Relaxed crystal structures

HfTi2O5 (P63/mmc), relaxed in r2SCAN+U:
{"group": "P6_3/mmc", "cell": {"a": 3.191, "c": 22.344}, "sites": [["Hf", "2a", 0, 0, 0], ["Ti", "4f", "1/3", "2/3", 0.6912], ["O", "2c", "1/3", "2/3", 0.25], ["O", "4e", 0, 0, 0.1599], ["O", "4f", "1/3", "2/3", 0.0436]]}

HfTi2O5 (C2/m), relaxed in r2SCAN+U:
{"group": "C2/m", "cell": {"a": 10.337, "b": 3.888, "c": 9.724, "beta": 90.49}, "sites": [["Ti", "4i", 0.1322, 0, 0.0458], ["Hf", "4i", 0.7834, 0, 0.2662], ["Ti", "4i", 0.0592, 0, 0.3612], ["O", "4i", 0.6816, 0, 0.0573], ["O", "4i", 0.2351, 0, 0.2379], ["O", "4i", 0.5948, 0, 0.3433], ["O", "4i", 0.9564, 0, 0.1488], ["O", "4i", 0.8803, 0, 0.4402]]}

HfTi2O5 (C2/c), relaxed in r2SCAN+U:
{"group": "C2/c", "cell": {"a": 10.474, "b": 5.302, "c": 7.351, "beta": 112.2}, "sites": [["Hf", "4a", 0, 0, 0], ["Ti", "8f", 0.132, 0.4968, 0.2241], ["O", "4e", 0, 0.1973, 0.25], ["O", "8f", 0.074, 0.6585, 0.4395], ["O", "8f", 0.1914, 0.1506, 0.6628]]}

HfTi2O5 (Cmcm), relaxed in r2SCAN+U:
{"group": "Cmcm", "cell": {"a": 3.811, "b": 10.225, "c": 10.48}, "sites": [["Hf", "4c", 0, 0.1903, 0.25], ["Ti", "8f", 0, 0.1351, 0.5551], ["O", "4c", 0, 0.7636, 0.25], ["O", "8f", 0, 0.0496, 0.118], ["O", "8f", 0, 0.3126, 0.0716]]}

HfTi2O5 (P21/c), relaxed in r2SCAN+U:
{"group": "P2_1/c", "cell": {"a": 25.068, "b": 5.209, "c": 5.472, "beta": 96.42}, "sites": [["Hf", "4e", 0.055, 0.0366, 0.1972], ["Hf", "4e", 0.145, 0.9665, 0.7712], ["Ti", "4e", 0.2465, 0.0116, 0.1829], ["Ti", "4e", 0.303, 0.5044, 0.27], ["Ti", "4e", 0.3954, 0.501, 0.6902], ["Ti", "4e", 0.4555, 0.0048, 0.7874], ["O", "4e", 0.0143, 0.3245, 0.3519], ["O", "4e", 0.0873, 0.7524, 0.4468], ["O", "4e", 0.1119, 0.2373, 0.5085], ["O", "4e", 0.1791, 0.6569, 0.6328], ["O", "4e", 0.2218, 0.3567, 0.3159], ["O", "4e", 0.2782, 0.8079, 0.4836], ["O", "4e", 0.3186, 0.1509, 0.1184], ["O", "4e", 0.3808, 0.8561, 0.8382], ["O", "4e", 0.4229, 0.3111, 0.979], ["O", "4e", 0.4727, 0.6509, 0.6492]]}

HfTi2O5 (Cc), relaxed in r2SCAN+U:
{"group": "Cc", "cell": {"a": 12.859, "b": 5.088, "c": 5.691, "beta": 102.13}, "sites": [["Hf", "4a", 0, 0.245, 0], ["Ti", "4a", 0.1917, 0.2557, 0.4378], ["Ti", "4a", 0.3053, 0.2559, 0.0582], ["O", "4a", 0.0537, 0.4181, 0.341], ["O", "4a", 0.1555, 0.0953, 0.0789], ["O", "4a", 0.253, 0.4332, 0.7573], ["O", "4a", 0.3421, 0.1021, 0.4161], ["O", "4a", 0.4522, 0.4194, 0.1667]]}

HfTi2O5 (Cc), relaxed in r2SCAN+U:
{"group": "Cc", "cell": {"a": 63.496, "b": 5.172, "c": 5.488, "beta": 97.53}, "sites": [["Hf", "4a", 0.9781, 0.714, 0.7988], ["Hf", "4a", 0.9422, 0.7823, 0.2143], ["Hf", "4a", 0.0217, 0.787, 0.2028], ["Hf", "4a", 0.0576, 0.7162, 0.7816], ["Hf", "4a", 0.1009, 0.7622, 0.1737], ["Ti", "4a", 0.9021, 0.7392, 0.7946], ["Ti", "4a", 0.8796, 0.2453, 0.7004], ["Ti", "4a", 0.843, 0.2496, 0.2734], ["Ti", "4a", 0.8192, 0.7451, 0.17], ["Ti", "4a", 0.1392, 0.7406, 0.5886], ["Ti", "4a", 0.1629, 0.2481, 0.6935], ["Ti", "4a", 0.1992, 0.2534, 0.1205], ["Ti", "4a", 0.224, 0.7393, 0.2239], ["Ti", "4a", 0.2602, 0.7513, 0.6347], ["Ti", "4a", 0.2839, 0.2549, 0.7408], ["O", "4a", 0.9945, 0.431, 0.6431], ["O", "4a", 0.9653, 1.0006, 0.5491], ["O", "4a", 0.9556, 0.5136, 0.4807], ["O", "4a", 0.9289, 0.093, 0.3509], ["O", "4a", 0.9118, 0.3939, 0.6619], ["O", "4a", 0.8896, 0.9406, 0.49], ["O", "4a", 0.8735, 0.5991, 0.8518], ["O", "4a", 0.8489, 0.894, 0.1258], ["O", "4a", 0.8321, 0.4378, 0.9815], ["O", "4a", 0.8124, 0.0999, 0.3076], ["O", "4a", 0.0054, 0.0704, 0.3574], ["O", "4a", 0.035, 0.5022, 0.4536], ["O", "4a", 0.0442, 0.9909, 0.5225], ["O", "4a", 0.0725, 0.4243, 0.6339], ["O", "4a", 0.0869, 0.0765, 0.3438], ["O", "4a", 0.1117, 0.4225, 0.0063], ["O", "4a", 0.1317, 0.0901, 0.7302], ["O", "4a", 0.1525, 0.5638, 0.9003], ["O", "4a", 0.1688, 0.8943, 0.5459], ["O", "4a", 0.1931, 0.6046, 0.2695], ["O", "4a", 0.2119, 0.0546, 0.4059], ["O", "4a", 0.2299, 0.4068, 0.0822], ["O", "4a", 0.2541, 0.1007, 0.7791], ["O", "4a", 0.2711, 0.5609, 0.9277], ["O", "4a", 0.2908, 0.9008, 0.6021]]}

HfTi2O5 (P21), relaxed in r2SCAN+U:
{"group": "P2_1", "cell": {"a": 7.745, "b": 10.29, "c": 5.472, "beta": 110.52}, "sites": [["Hf", "2a", 0.092, 0.25, 0.3767], ["Hf", "2a", 0.5665, 0.5571, 0.2677], ["Ti", "2a", 0.073, 0.5607, 0.276], ["Ti", "2a", 0.0679, 0.9355, 0.2696], ["Ti", "2a", 0.5951, 0.2493, 0.3788], ["Ti", "2a", 0.5712, 0.9378, 0.279], ["O", "2a", 0.0276, 0.1169, 0.0956], ["O", "2a", 0.0214, 0.386, 0.093], ["O", "2a", 0.1484, 0.0685, 0.612], ["O", "2a", 0.16, 0.427, 0.6188], ["O", "2a", 0.8816, 0.2556, 0.522], ["O", "2a", 0.5225, 0.1141, 0.102], ["O", "2a", 0.5246, 0.3771, 0.0937], ["O", "2a", 0.6606, 0.0758, 0.6292], ["O", "2a", 0.6456, 0.4263, 0.6067], ["O", "2a", 0.3775, 0.2419, 0.5244]]}

HfTi2O5 (Cmcm), relaxed in HSE06:
{"group": "Cmcm", "cell": {"a": 3.802, "b": 10.185, "c": 10.466}, "sites": [["Hf", "4c", 0, 0.1908, 0.25], ["Ti", "8f", 0, 0.1348, 0.5543], ["O", "4c", 0, 0.7645, 0.25], ["O", "8f", 0, 0.0494, 0.1175], ["O", "8f", 0, 0.3124, 0.0715]]}

HfTi2O5 (P21/c), relaxed in HSE06:
{"group": "P2_1/c", "cell": {"a": 25.092, "b": 5.173, "c": 5.335, "beta": 95.48}, "sites": [["Hf", "4e", 0.0555, 0.0385, 0.1899], ["Hf", "4e", 0.1462, 0.962, 0.7542], ["Ti", "4e", 0.2508, 0.0067, 0.1391], ["Ti", "4e", 0.3034, 0.503, 0.2819], ["Ti", "4e", 0.3984, 0.4992, 0.6612], ["Ti", "4e", 0.4525, -0.0008, 0.809], ["O", "4e", 0.0145, 0.3302, 0.3442], ["O", "4e", 0.089, 0.7528, 0.4432], ["O", "4e", 0.1121, 0.2367, 0.4902], ["O", "4e", 0.1808, 0.6513, 0.6161], ["O", "4e", 0.2253, 0.3504, 0.2918], ["O", "4e", 0.2778, 0.8139, 0.4605], ["O", "4e", 0.3236, 0.1637, 0.1229], ["O", "4e", 0.3785, 0.8421, 0.8187], ["O", "4e", 0.4257, 0.3145, 0.9855], ["O", "4e", 0.4724, 0.6566, 0.6533]]}
